Computed properties of Zr2PtPd (Pmn21)

The starting structure is a guess, made by putting other elements into another crystal's structure, and relaxing or resizing it with learned potentials.

Our DFT code relaxed the cell in r2SCAN, with our DFT code's soft PAW datasets, plane waves to 500 eV, Gaussian smearing of 0.1 eV. A copy was also relaxed with the hybrid HSE06 (our DFT code), PBEsol (our DFT code) and the machine-learned potential SevenNet-l3i5.

Computing times, on virtual CPUs of a shared AMD EPYC server
Method | k-points | One run
r2SCAN (our DFT code) | 8×6×7 | 2.4 min on 1 CPU
PBEsol (our DFT code) | 8×6×7 | 78 s on 1 CPU
LAK (VASP) | 8×6×7 | not given
HSE06 (our DFT code) | 7×5×6 | 84 s on 6 CPUs
SevenNet-l3i5 | n/a | under 1 s on 1 CPU
One run is the wall time to compute the 8-atom cell from scratch, at fixed geometry with those k-points, plus any analysis of its bands, orbitals and charges, which differs between methods.

HSE06 tends to make a metal's bands too wide and its moments too large, so a GGA is often nearer to measurement. The density of states is a broadened average over interpolated bands, and can be 20% or more from the value at the Fermi level itself.

Orthorhombic, Pmn21 (No. 31), with a = 4.388 Å, b = 6.398 Å, c = 5.429 Å
Zr 2a (0, 0.069, 0.996), 2a (0, 0.574, 0.785)
Pd 2a (0, 0.701, 0.300)
Pt 2a (0, 0.207, 0.483)

Property | r2SCAN | HSE06 | PBEsol | SevenNet-l3i5
Formation energy (eV/atom) | −0.953 | −1.029 | −0.891 | −0.882
Volume per atom (Å³) | 19.05 | 18.91 | 18.57 | 19.29
Bulk modulus (GPa) | 162 | n/a | 165 | 141
Density of states within 0.4 eV of E_F (states/eV per atom) | 0.72 | 0.53 | 0.79 | n/a
Shear modulus (GPa) | 43 | n/a | 44 | 26
Debye temperature from elasticity (K) | 254 | n/a | 256 | 199

It has no band gap in r2SCAN. It has none in HSE06 either. The force field EAM has no result, as it relaxes the crystal to another structure.

At 0 K, PBEsol finds no imaginary vibration at the zone centre.